Relaxed crystal structures

SnGe2O6 (C2/c), relaxed in r2SCANh:
{"group": "C2/c", "cell": {"a": 9.961, "b": 9.046, "c": 5.594, "beta": 109.57}, "sites": [["Sn", "4e", 0, 0.1007, 0.25], ["Ge", "8f", 0.1978, 0.4126, 0.2433], ["O", "8f", 0.1127, 0.0695, 0.6359], ["O", "8f", 0.1314, 0.4922, 0.4614], ["O", "8f", 0.1501, 0.2295, 0.206]]}

PdSn5Ge12O36 (C2), relaxed in r2SCANh:
{"group": "C2", "cell": {"a": 17.292, "b": 8.982, "c": 9.594, "beta": 109.38}, "sites": [["Pd", "2a", 0, 0.0876, 0], ["Sn", "2b", 0, 0.3995, 0.5], ["Sn", "4c", 0.3337, 0.0988, 0.3312], ["Sn", "4c", 0.1653, 0.9002, 0.1652], ["Ge", "4c", 0.0668, 0.4045, 0.8744], ["Ge", "4c", 0.4027, 0.413, 0.2058], ["Ge", "4c", 0.7346, 0.4139, 0.5375], ["Ge", "4c", 0.0975, 0.5874, 0.2953], ["Ge", "4c", 0.4328, 0.5908, 0.6346], ["Ge", "4c", 0.766, 0.584, 0.961], ["O", "4c", 0.91, 0.0759, 0.8034], ["O", "4c", 0.2424, 0.0683, 0.1278], ["O", "4c", 0.5753, 0.0703, 0.4638], ["O", "4c", 0.2573, 0.9294, 0.3694], ["O", "4c", 0.5908, 0.9254, 0.7069], ["O", "4c", 0.9273, 0.9263, 0.0394], ["O", "4c", 0.9724, 0.4872, 0.8432], ["O", "4c", 0.3071, 0.49, 0.1778], ["O", "4c", 0.6396, 0.4947, 0.5034], ["O", "4c", 0.194, 0.5134, 0.3257], ["O", "4c", 0.5269, 0.512, 0.6565], ["O", "4c", 0.8603, 0.5025, 0.9895], ["O", "4c", 0.0677, 0.2188, 0.9235], ["O", "4c", 0.4004, 0.2283, 0.2496], ["O", "4c", 0.7313, 0.2307, 0.5851], ["O", "4c", 0.0993, 0.7721, 0.2502], ["O", "4c", 0.4344, 0.7743, 0.5876], ["O", "4c", 0.7708, 0.769, 0.9203]]}

Sn6Ge16IrSbO48 (P1), relaxed in r2SCANh:
{"group": "P1", "cell": {"a": 9.922, "b": 8.992, "c": 11.185, "alpha": 90.07, "beta": 109.95, "gamma": 90.07}, "sites": [["Ir", "1a", 0.001, 0.0857, 0.1262], ["Sb", "1a", -0.0019, 0.9031, 0.3726], ["Sn", "1a", -0.0001, 0.1008, 0.6269], ["Sn", "1a", 0.0027, 0.8994, 0.8784], ["Sn", "1a", 0.4996, 0.5983, 0.1249], ["Sn", "1a", 0.4999, 0.5999, 0.6261], ["Sn", "1a", 0.4962, 0.401, 0.3733], ["Sn", "1a", 0.5035, 0.3995, 0.8775], ["Ge", "1a", 0.1906, 0.4036, 0.1173], ["Ge", "1a", 0.8082, 0.4019, 0.1325], ["Ge", "1a", 0.8037, 0.5862, 0.3778], ["Ge", "1a", 0.193, 0.5831, 0.3694], ["Ge", "1a", 0.6944, 0.9132, 0.1199], ["Ge", "1a", 0.3055, 0.9145, 0.1297], ["Ge", "1a", 0.2988, 0.0894, 0.3777], ["Ge", "1a", 0.6943, 0.0885, 0.3695], ["Ge", "1a", 0.1981, 0.4102, 0.6217], ["Ge", "1a", 0.8019, 0.415, 0.6287], ["Ge", "1a", 0.805, 0.5853, 0.8829], ["Ge", "1a", 0.1964, 0.5862, 0.8708], ["Ge", "1a", 0.6978, 0.9143, 0.6226], ["Ge", "1a", 0.3034, 0.9111, 0.6273], ["Ge", "1a", 0.305, 0.0867, 0.8796], ["Ge", "1a", 0.7069, 0.0908, 0.8748], ["O", "1a", 0.1065, 0.0701, 0.3216], ["O", "1a", 0.8869, 0.0656, 0.4301], ["O", "1a", 0.8871, 0.9247, 0.1864], ["O", "1a", 0.1162, 0.924, 0.0702], ["O", "1a", 0.6135, 0.572, 0.3193], ["O", "1a", 0.3838, 0.5729, 0.431], ["O", "1a", 0.3838, 0.4283, 0.1813], ["O", "1a", 0.6159, 0.4275, 0.0711], ["O", "1a", 0.1151, 0.0695, 0.8169], ["O", "1a", 0.8961, 0.0756, 0.9327], ["O", "1a", 0.8886, 0.93, 0.682], ["O", "1a", 0.1101, 0.9278, 0.5603], ["O", "1a", 0.6136, 0.5709, 0.8196], ["O", "1a", 0.3875, 0.5695, 0.9317], ["O", "1a", 0.3882, 0.4281, 0.6823], ["O", "1a", 0.6112, 0.4311, 0.5668], ["O", "1a", 0.1285, 0.4857, 0.2298], ["O", "1a", 0.8707, 0.4846, 0.0212], ["O", "1a", 0.8706, 0.513, 0.2681], ["O", "1a", 0.1294, 0.5104, 0.4826], ["O", "1a", 0.6278, 0.9887, 0.2306], ["O", "1a", 0.3733, 0.9863, 0.018], ["O", "1a", 0.3681, 0.0168, 0.2686], ["O", "1a", 0.6316, 0.0086, 0.4803], ["O", "1a", 0.1308, 0.4828, 0.7328], ["O", "1a", 0.8701, 0.4984, 0.5222], ["O", "1a", 0.8693, 0.5081, 0.7709], ["O", "1a", 0.1318, 0.5166, 0.9841], ["O", "1a", 0.6341, 0.9961, 0.7322], ["O", "1a", 0.3675, 0.9867, 0.5156], ["O", "1a", 0.3672, 0.0103, 0.7661], ["O", "1a", 0.6348, 0.011, 0.9804], ["O", "1a", 0.1441, 0.2214, 0.0879], ["O", "1a", 0.8559, 0.2204, 0.1639], ["O", "1a", 0.8574, 0.7724, 0.3987], ["O", "1a", 0.1393, 0.7692, 0.3504], ["O", "1a", 0.6488, 0.729, 0.1009], ["O", "1a", 0.3567, 0.7318, 0.1543], ["O", "1a", 0.3462, 0.2732, 0.4007], ["O", "1a", 0.6498, 0.273, 0.353], ["O", "1a", 0.1485, 0.2262, 0.5974], ["O", "1a", 0.8471, 0.2301, 0.6422], ["O", "1a", 0.8509, 0.7701, 0.8999], ["O", "1a", 0.1483, 0.7699, 0.8462], ["O", "1a", 0.6484, 0.7307, 0.6023], ["O", "1a", 0.3478, 0.727, 0.6481], ["O", "1a", 0.3526, 0.2704, 0.8987], ["O", "1a", 0.6548, 0.2735, 0.8538]]}

Sn6Ge16IrTaO48 (P1), relaxed in r2SCANh:
{"group": "P1", "cell": {"a": 9.964, "b": 9.005, "c": 11.196, "alpha": 90.02, "beta": 109.91, "gamma": 89.99}, "sites": [["Ir", "1a", 0.0013, 0.0855, 0.1252], ["Ta", "1a", 0.9985, 0.8979, 0.369], ["Sn", "1a", 0, 0.0992, 0.6257], ["Sn", "1a", 0.0025, 0.8994, 0.8782], ["Sn", "1a", 0.4983, 0.5988, 0.1243], ["Sn", "1a", 0.5007, 0.6009, 0.627], ["Sn", "1a", 0.498, 0.4004, 0.3743], ["Sn", "1a", 0.5034, 0.3993, 0.8779], ["Ge", "1a", 0.1929, 0.4017, 0.1182], ["Ge", "1a", 0.8059, 0.4003, 0.1304], ["Ge", "1a", 0.8005, 0.5809, 0.3762], ["Ge", "1a", 0.1968, 0.5752, 0.3717], ["Ge", "1a", 0.6921, 0.9151, 0.1195], ["Ge", "1a", 0.3052, 0.9154, 0.1289], ["Ge", "1a", 0.2991, 0.0905, 0.3766], ["Ge", "1a", 0.6971, 0.0895, 0.3713], ["Ge", "1a", 0.2008, 0.4074, 0.6245], ["Ge", "1a", 0.8024, 0.4154, 0.6297], ["Ge", "1a", 0.8038, 0.5864, 0.8828], ["Ge", "1a", 0.1964, 0.5853, 0.8715], ["Ge", "1a", 0.6981, 0.9159, 0.6234], ["Ge", "1a", 0.3021, 0.912, 0.6259], ["Ge", "1a", 0.3043, 0.0857, 0.8778], ["Ge", "1a", 0.7074, 0.0916, 0.8756], ["O", "1a", 0.1103, 0.0675, 0.3208], ["O", "1a", 0.8865, 0.0626, 0.4321], ["O", "1a", 0.8832, 0.9272, 0.1872], ["O", "1a", 0.1163, 0.9235, 0.0701], ["O", "1a", 0.6117, 0.5719, 0.3189], ["O", "1a", 0.3859, 0.5721, 0.4317], ["O", "1a", 0.3847, 0.4279, 0.182], ["O", "1a", 0.6146, 0.4281, 0.0708], ["O", "1a", 0.1151, 0.068, 0.8164], ["O", "1a", 0.8957, 0.0751, 0.9322], ["O", "1a", 0.8884, 0.9298, 0.6821], ["O", "1a", 0.1109, 0.9302, 0.5584], ["O", "1a", 0.6132, 0.5716, 0.8202], ["O", "1a", 0.3869, 0.5688, 0.9317], ["O", "1a", 0.3897, 0.4283, 0.6834], ["O", "1a", 0.6123, 0.4322, 0.5678], ["O", "1a", 0.1296, 0.488, 0.2283], ["O", "1a", 0.8696, 0.4906, 0.0236], ["O", "1a", 0.8691, 0.5015, 0.2709], ["O", "1a", 0.1313, 0.5002, 0.4818], ["O", "1a", 0.6279, 0.9944, 0.23], ["O", "1a", 0.3729, 0.9884, 0.018], ["O", "1a", 0.3689, 0.0137, 0.2693], ["O", "1a", 0.6322, 0.0059, 0.4792], ["O", "1a", 0.1315, 0.4855, 0.7318], ["O", "1a", 0.8692, 0.506, 0.5253], ["O", "1a", 0.8688, 0.5053, 0.7731], ["O", "1a", 0.1324, 0.5113, 0.9834], ["O", "1a", 0.6348, 1.0023, 0.7308], ["O", "1a", 0.3675, 0.9886, 0.5154], ["O", "1a", 0.3682, 0.0053, 0.7673], ["O", "1a", 0.6331, 0.0084, 0.9778], ["O", "1a", 0.1477, 0.2192, 0.0917], ["O", "1a", 0.8534, 0.2188, 0.1586], ["O", "1a", 0.862, 0.7648, 0.388], ["O", "1a", 0.1332, 0.7594, 0.3568], ["O", "1a", 0.6483, 0.7303, 0.1043], ["O", "1a", 0.3552, 0.7321, 0.1524], ["O", "1a", 0.3479, 0.2739, 0.3999], ["O", "1a", 0.6529, 0.2744, 0.3562], ["O", "1a", 0.1522, 0.2239, 0.6025], ["O", "1a", 0.8492, 0.2314, 0.6413], ["O", "1a", 0.8502, 0.7708, 0.8983], ["O", "1a", 0.1478, 0.7686, 0.8482], ["O", "1a", 0.6486, 0.7324, 0.6051], ["O", "1a", 0.3456, 0.7271, 0.6434], ["O", "1a", 0.3519, 0.2693, 0.8956], ["O", "1a", 0.657, 0.2749, 0.8578]]}

Sn7Ge15IrO44(PO4) (P1), relaxed in r2SCANh:
{"group": "P1", "cell": {"a": 9.916, "b": 9.007, "c": 11.103, "alpha": 90.02, "beta": 109.66, "gamma": 90.27}, "sites": [["Ir", "1a", 0.002, 0.0933, 0.1278], ["Sn", "1a", -0.0029, 0.9001, 0.3705], ["Sn", "1a", -0.0004, 0.0981, 0.6255], ["Sn", "1a", -0.0003, 0.9022, 0.8801], ["Sn", "1a", 0.5028, 0.6056, 0.1217], ["Sn", "1a", 0.4997, 0.6006, 0.6243], ["Sn", "1a", 0.4991, 0.3956, 0.3755], ["Sn", "1a", 0.5027, 0.3972, 0.8754], ["P", "1a", 0.2004, 0.4069, 0.1235], ["Ge", "1a", 0.8061, 0.4042, 0.1314], ["Ge", "1a", 0.8015, 0.5878, 0.3768], ["Ge", "1a", 0.1975, 0.5842, 0.3673], ["Ge", "1a", 0.6976, 0.9189, 0.1162], ["Ge", "1a", 0.3059, 0.9125, 0.1311], ["Ge", "1a", 0.298, 0.0885, 0.3781], ["Ge", "1a", 0.6963, 0.0876, 0.3687], ["Ge", "1a", 0.1984, 0.4075, 0.6195], ["Ge", "1a", 0.8056, 0.415, 0.6323], ["Ge", "1a", 0.8008, 0.5907, 0.8826], ["Ge", "1a", 0.1955, 0.5789, 0.8733], ["Ge", "1a", 0.6969, 0.9154, 0.6214], ["Ge", "1a", 0.2994, 0.9077, 0.6256], ["Ge", "1a", 0.3074, 0.0819, 0.8785], ["Ge", "1a", 0.707, 0.0957, 0.8727], ["O", "1a", 0.1087, 0.0747, 0.3215], ["O", "1a", 0.8856, 0.0707, 0.4322], ["O", "1a", 0.8879, 0.9295, 0.1763], ["O", "1a", 0.1177, 0.9328, 0.071], ["O", "1a", 0.6093, 0.5652, 0.3133], ["O", "1a", 0.3871, 0.569, 0.4278], ["O", "1a", 0.3689, 0.4233, 0.1763], ["O", "1a", 0.6135, 0.43, 0.0698], ["O", "1a", 0.1175, 0.0641, 0.8182], ["O", "1a", 0.8959, 0.0813, 0.9324], ["O", "1a", 0.8876, 0.9291, 0.6835], ["O", "1a", 0.1098, 0.9253, 0.566], ["O", "1a", 0.6107, 0.5735, 0.8189], ["O", "1a", 0.3851, 0.5667, 0.9314], ["O", "1a", 0.3877, 0.4282, 0.681], ["O", "1a", 0.6145, 0.431, 0.5689], ["O", "1a", 0.1428, 0.4864, 0.2196], ["O", "1a", 0.8694, 0.487, 0.0194], ["O", "1a", 0.8705, 0.5178, 0.2653], ["O", "1a", 0.1305, 0.4968, 0.4736], ["O", "1a", 0.6301, 0.9833, 0.2313], ["O", "1a", 0.3745, 0.983, 0.0185], ["O", "1a", 0.3698, 0.019, 0.2676], ["O", "1a", 0.6304, 0.0159, 0.4822], ["O", "1a", 0.1297, 0.4826, 0.7315], ["O", "1a", 0.8682, 0.4903, 0.5176], ["O", "1a", 0.8711, 0.518, 0.7713], ["O", "1a", 0.1463, 0.4919, 0.9961], ["O", "1a", 0.6344, 0.9946, 0.7334], ["O", "1a", 0.3672, 0.984, 0.5154], ["O", "1a", 0.3715, 0.0003, 0.7683], ["O", "1a", 0.6316, 0.0248, 0.9804], ["O", "1a", 0.1515, 0.2486, 0.1044], ["O", "1a", 0.854, 0.2238, 0.1647], ["O", "1a", 0.8463, 0.7723, 0.3972], ["O", "1a", 0.1428, 0.764, 0.3431], ["O", "1a", 0.6477, 0.7349, 0.0912], ["O", "1a", 0.354, 0.7281, 0.1537], ["O", "1a", 0.3493, 0.2717, 0.4043], ["O", "1a", 0.6455, 0.2705, 0.3442], ["O", "1a", 0.1533, 0.2232, 0.6027], ["O", "1a", 0.8548, 0.2321, 0.6532], ["O", "1a", 0.8475, 0.7749, 0.9041], ["O", "1a", 0.143, 0.7591, 0.8608], ["O", "1a", 0.6471, 0.7319, 0.5992], ["O", "1a", 0.3427, 0.7225, 0.6419], ["O", "1a", 0.3531, 0.2664, 0.8973], ["O", "1a", 0.656, 0.2784, 0.8483]]}

Sn7Ge15IrO44(AsO4) (P1), relaxed in r2SCANh:
{"group": "P1", "cell": {"a": 9.945, "b": 9.012, "c": 11.147, "alpha": 89.98, "beta": 109.72, "gamma": 90.09}, "sites": [["Ir", "1a", -0.0005, 0.0892, 0.1277], ["Sn", "1a", 0.9978, 0.9012, 0.3734], ["Sn", "1a", -0.0001, 0.0989, 0.627], ["Sn", "1a", -0.0003, 0.902, 0.8801], ["Sn", "1a", 0.5042, 0.6049, 0.1211], ["Sn", "1a", 0.5013, 0.6015, 0.6244], ["Sn", "1a", 0.501, 0.3976, 0.3752], ["Sn", "1a", 0.5028, 0.3973, 0.8742], ["As", "1a", 0.1965, 0.4067, 0.119], ["Ge", "1a", 0.8062, 0.4027, 0.1311], ["Ge", "1a", 0.8026, 0.5872, 0.3765], ["Ge", "1a", 0.199, 0.5875, 0.3705], ["Ge", "1a", 0.6972, 0.919, 0.1194], ["Ge", "1a", 0.3033, 0.9117, 0.1308], ["Ge", "1a", 0.2958, 0.0893, 0.377], ["Ge", "1a", 0.6964, 0.0868, 0.3714], ["Ge", "1a", 0.1987, 0.4097, 0.6197], ["Ge", "1a", 0.8045, 0.4136, 0.6302], ["Ge", "1a", 0.8033, 0.5868, 0.8817], ["Ge", "1a", 0.1988, 0.5879, 0.8688], ["Ge", "1a", 0.6977, 0.9145, 0.623], ["Ge", "1a", 0.3009, 0.9126, 0.6276], ["Ge", "1a", 0.3047, 0.0849, 0.88], ["Ge", "1a", 0.7044, 0.0919, 0.8738], ["O", "1a", 0.1071, 0.0752, 0.3212], ["O", "1a", 0.8854, 0.07, 0.4345], ["O", "1a", 0.8868, 0.928, 0.18], ["O", "1a", 0.1151, 0.9284, 0.0714], ["O", "1a", 0.611, 0.5671, 0.3137], ["O", "1a", 0.3879, 0.5695, 0.4283], ["O", "1a", 0.3799, 0.4264, 0.1758], ["O", "1a", 0.6143, 0.4299, 0.0678], ["O", "1a", 0.1153, 0.0682, 0.8195], ["O", "1a", 0.8931, 0.0771, 0.9335], ["O", "1a", 0.8877, 0.9293, 0.6847], ["O", "1a", 0.1113, 0.9281, 0.5681], ["O", "1a", 0.6128, 0.5716, 0.8182], ["O", "1a", 0.3872, 0.5684, 0.9298], ["O", "1a", 0.3879, 0.4303, 0.6801], ["O", "1a", 0.6137, 0.4302, 0.5678], ["O", "1a", 0.1327, 0.4926, 0.2228], ["O", "1a", 0.8693, 0.4787, 0.0165], ["O", "1a", 0.8679, 0.519, 0.2626], ["O", "1a", 0.1307, 0.4983, 0.4741], ["O", "1a", 0.6305, 0.9815, 0.2351], ["O", "1a", 0.3724, 0.9938, 0.0237], ["O", "1a", 0.3682, 0.0061, 0.2731], ["O", "1a", 0.631, 0.0178, 0.4856], ["O", "1a", 0.1305, 0.4931, 0.7274], ["O", "1a", 0.8671, 0.4853, 0.5149], ["O", "1a", 0.8694, 0.5174, 0.7675], ["O", "1a", 0.1345, 0.5031, 0.9821], ["O", "1a", 0.6345, 0.9866, 0.737], ["O", "1a", 0.3674, 1.0008, 0.5221], ["O", "1a", 0.3705, -0.002, 0.7735], ["O", "1a", 0.6316, 0.0253, 0.9841], ["O", "1a", 0.1482, 0.2314, 0.0934], ["O", "1a", 0.8546, 0.2226, 0.1662], ["O", "1a", 0.8504, 0.7704, 0.4008], ["O", "1a", 0.1476, 0.7688, 0.3495], ["O", "1a", 0.6474, 0.7357, 0.0919], ["O", "1a", 0.3517, 0.727, 0.1469], ["O", "1a", 0.3437, 0.2741, 0.3897], ["O", "1a", 0.6459, 0.2696, 0.3452], ["O", "1a", 0.1525, 0.2261, 0.6054], ["O", "1a", 0.8534, 0.2309, 0.6532], ["O", "1a", 0.8522, 0.7697, 0.9053], ["O", "1a", 0.1487, 0.7691, 0.857], ["O", "1a", 0.6478, 0.7314, 0.5975], ["O", "1a", 0.3457, 0.7275, 0.6393], ["O", "1a", 0.3507, 0.2697, 0.8946], ["O", "1a", 0.6521, 0.274, 0.8456]]}

BiRhSn6Ge16O48 (P1), relaxed in r2SCANh:
{"group": "P1", "cell": {"a": 9.951, "b": 9.025, "c": 11.191, "alpha": 90.04, "beta": 109.86, "gamma": 90.12}, "sites": [["Rh", "1a", 0.0009, 0.0873, 0.1241], ["Bi", "1a", 0.9981, 0.8976, 0.3706], ["Sn", "1a", 0.0005, 0.1021, 0.63], ["Sn", "1a", 0.0022, 0.9003, 0.8799], ["Sn", "1a", 0.4999, 0.5983, 0.1242], ["Sn", "1a", 0.5009, 0.6001, 0.626], ["Sn", "1a", 0.4975, 0.3994, 0.3733], ["Sn", "1a", 0.503, 0.3996, 0.8767], ["Ge", "1a", 0.1928, 0.4011, 0.1174], ["Ge", "1a", 0.8089, 0.4035, 0.1301], ["Ge", "1a", 0.8022, 0.5793, 0.3782], ["Ge", "1a", 0.1974, 0.5784, 0.3688], ["Ge", "1a", 0.6917, 0.9158, 0.1162], ["Ge", "1a", 0.304, 0.9122, 0.1296], ["Ge", "1a", 0.3, 0.0892, 0.3753], ["Ge", "1a", 0.6943, 0.0878, 0.3724], ["Ge", "1a", 0.1974, 0.4127, 0.6221], ["Ge", "1a", 0.8019, 0.4125, 0.6307], ["Ge", "1a", 0.8039, 0.5876, 0.8813], ["Ge", "1a", 0.1971, 0.587, 0.8724], ["Ge", "1a", 0.6988, 0.9138, 0.6242], ["Ge", "1a", 0.3051, 0.9132, 0.6301], ["Ge", "1a", 0.3059, 0.0872, 0.8814], ["Ge", "1a", 0.7054, 0.0927, 0.874], ["O", "1a", 0.1079, 0.0777, 0.3132], ["O", "1a", 0.8852, 0.0716, 0.4362], ["O", "1a", 0.8843, 0.9259, 0.1717], ["O", "1a", 0.1153, 0.9243, 0.0715], ["O", "1a", 0.6128, 0.568, 0.3179], ["O", "1a", 0.387, 0.5689, 0.4316], ["O", "1a", 0.3844, 0.4275, 0.1807], ["O", "1a", 0.6169, 0.429, 0.0697], ["O", "1a", 0.1163, 0.0692, 0.8199], ["O", "1a", 0.8941, 0.0751, 0.9333], ["O", "1a", 0.8889, 0.9304, 0.6844], ["O", "1a", 0.1132, 0.9284, 0.5703], ["O", "1a", 0.6134, 0.571, 0.819], ["O", "1a", 0.3875, 0.5689, 0.9318], ["O", "1a", 0.3873, 0.4301, 0.6823], ["O", "1a", 0.6123, 0.4307, 0.5674], ["O", "1a", 0.1297, 0.4798, 0.2304], ["O", "1a", 0.871, 0.4883, 0.0199], ["O", "1a", 0.8699, 0.514, 0.2663], ["O", "1a", 0.1308, 0.5124, 0.4823], ["O", "1a", 0.6345, 0.9873, 0.2338], ["O", "1a", 0.3734, 0.9882, 0.0205], ["O", "1a", 0.3711, 0.0118, 0.2695], ["O", "1a", 0.6302, 0.009, 0.4827], ["O", "1a", 0.1307, 0.49, 0.7314], ["O", "1a", 0.8696, 0.485, 0.5192], ["O", "1a", 0.8686, 0.5132, 0.7687], ["O", "1a", 0.1318, 0.5105, 0.9828], ["O", "1a", 0.634, 0.995, 0.7332], ["O", "1a", 0.3627, 0.9909, 0.5153], ["O", "1a", 0.37, 0.0113, 0.7692], ["O", "1a", 0.6298, 0.0173, 0.979], ["O", "1a", 0.1457, 0.219, 0.0907], ["O", "1a", 0.8564, 0.2219, 0.1575], ["O", "1a", 0.8477, 0.7666, 0.4041], ["O", "1a", 0.154, 0.7659, 0.3462], ["O", "1a", 0.6457, 0.7321, 0.0985], ["O", "1a", 0.3551, 0.7298, 0.152], ["O", "1a", 0.3479, 0.272, 0.3991], ["O", "1a", 0.648, 0.2708, 0.3517], ["O", "1a", 0.1477, 0.2295, 0.6004], ["O", "1a", 0.8491, 0.2291, 0.6513], ["O", "1a", 0.8496, 0.7717, 0.8993], ["O", "1a", 0.1497, 0.7704, 0.8526], ["O", "1a", 0.649, 0.7309, 0.6025], ["O", "1a", 0.3512, 0.7299, 0.6478], ["O", "1a", 0.3527, 0.2708, 0.8991], ["O", "1a", 0.654, 0.275, 0.8514]]}

Sn7Ge15IrSbO48 (P1), relaxed in r2SCANh:
{"group": "P1", "cell": {"a": 9.995, "b": 9.032, "c": 11.197, "alpha": 89.55, "beta": 109.87, "gamma": 89.74}, "sites": [["Ir", "1a", 0.9942, 0.0816, 0.1246], ["Sn", "1a", 0.9978, 0.905, 0.3769], ["Sn", "1a", 0.0002, 0.1012, 0.6277], ["Sn", "1a", 0.001, 0.9, 0.8794], ["Sn", "1a", 0.5075, 0.605, 0.1207], ["Sn", "1a", 0.5047, 0.6036, 0.6262], ["Sn", "1a", 0.5021, 0.4036, 0.3731], ["Sn", "1a", 0.5027, 0.3974, 0.8738], ["Sb", "1a", 0.1935, 0.4039, 0.1235], ["Ge", "1a", 0.8063, 0.3992, 0.1303], ["Ge", "1a", 0.8065, 0.5844, 0.3773], ["Ge", "1a", 0.2029, 0.6012, 0.3769], ["Ge", "1a", 0.6971, 0.918, 0.1228], ["Ge", "1a", 0.3005, 0.9118, 0.129], ["Ge", "1a", 0.2874, 0.0955, 0.3682], ["Ge", "1a", 0.6945, 0.0835, 0.3741], ["Ge", "1a", 0.197, 0.4185, 0.6214], ["Ge", "1a", 0.8003, 0.4077, 0.627], ["Ge", "1a", 0.8081, 0.5789, 0.8804], ["Ge", "1a", 0.2041, 0.5982, 0.8679], ["Ge", "1a", 0.7021, 0.9092, 0.6255], ["Ge", "1a", 0.3058, 0.928, 0.6257], ["Ge", "1a", 0.3012, 0.09, 0.8794], ["Ge", "1a", 0.6997, 0.0855, 0.8722], ["O", "1a", 0.1005, 0.0801, 0.3171], ["O", "1a", 0.8834, 0.0685, 0.4362], ["O", "1a", 0.8854, 0.9237, 0.1841], ["O", "1a", 0.1121, 0.9212, 0.0711], ["O", "1a", 0.6159, 0.5703, 0.3157], ["O", "1a", 0.39, 0.5712, 0.4314], ["O", "1a", 0.3953, 0.4325, 0.1762], ["O", "1a", 0.6168, 0.4299, 0.0655], ["O", "1a", 0.1127, 0.0731, 0.8194], ["O", "1a", 0.8877, 0.0679, 0.9315], ["O", "1a", 0.8904, 0.9276, 0.6851], ["O", "1a", 0.1156, 0.9374, 0.5696], ["O", "1a", 0.6173, 0.5672, 0.8186], ["O", "1a", 0.3916, 0.572, 0.9285], ["O", "1a", 0.3867, 0.4376, 0.6804], ["O", "1a", 0.6103, 0.4272, 0.566], ["O", "1a", 0.1282, 0.527, 0.2252], ["O", "1a", 0.875, 0.4721, 0.0179], ["O", "1a", 0.8667, 0.5111, 0.2629], ["O", "1a", 0.1323, 0.5046, 0.4744], ["O", "1a", 0.6295, 0.9836, 0.236], ["O", "1a", 0.3683, 1.0056, 0.0267], ["O", "1a", 0.3623, -0.005, 0.276], ["O", "1a", 0.6295, 0.0064, 0.4849], ["O", "1a", 0.1323, 0.5145, 0.7229], ["O", "1a", 0.8672, 0.4797, 0.5152], ["O", "1a", 0.8684, 0.503, 0.7664], ["O", "1a", 0.1311, 0.5124, 0.9712], ["O", "1a", 0.6333, 0.9811, 0.7355], ["O", "1a", 0.3624, 0.0393, 0.5248], ["O", "1a", 0.3703, 1.0045, 0.7749], ["O", "1a", 0.6302, 0.0198, 0.9843], ["O", "1a", 0.1313, 0.2145, 0.0768], ["O", "1a", 0.8529, 0.2182, 0.1632], ["O", "1a", 0.8581, 0.7653, 0.4037], ["O", "1a", 0.1594, 0.7849, 0.364], ["O", "1a", 0.6512, 0.7349, 0.0958], ["O", "1a", 0.3544, 0.7291, 0.1426], ["O", "1a", 0.3252, 0.2823, 0.3492], ["O", "1a", 0.6444, 0.2665, 0.3513], ["O", "1a", 0.1475, 0.2368, 0.6091], ["O", "1a", 0.8456, 0.2238, 0.6481], ["O", "1a", 0.8573, 0.7607, 0.9004], ["O", "1a", 0.1587, 0.7813, 0.8576], ["O", "1a", 0.6564, 0.7255, 0.6022], ["O", "1a", 0.3562, 0.7447, 0.6329], ["O", "1a", 0.3476, 0.2747, 0.8931], ["O", "1a", 0.6471, 0.2678, 0.844]]}
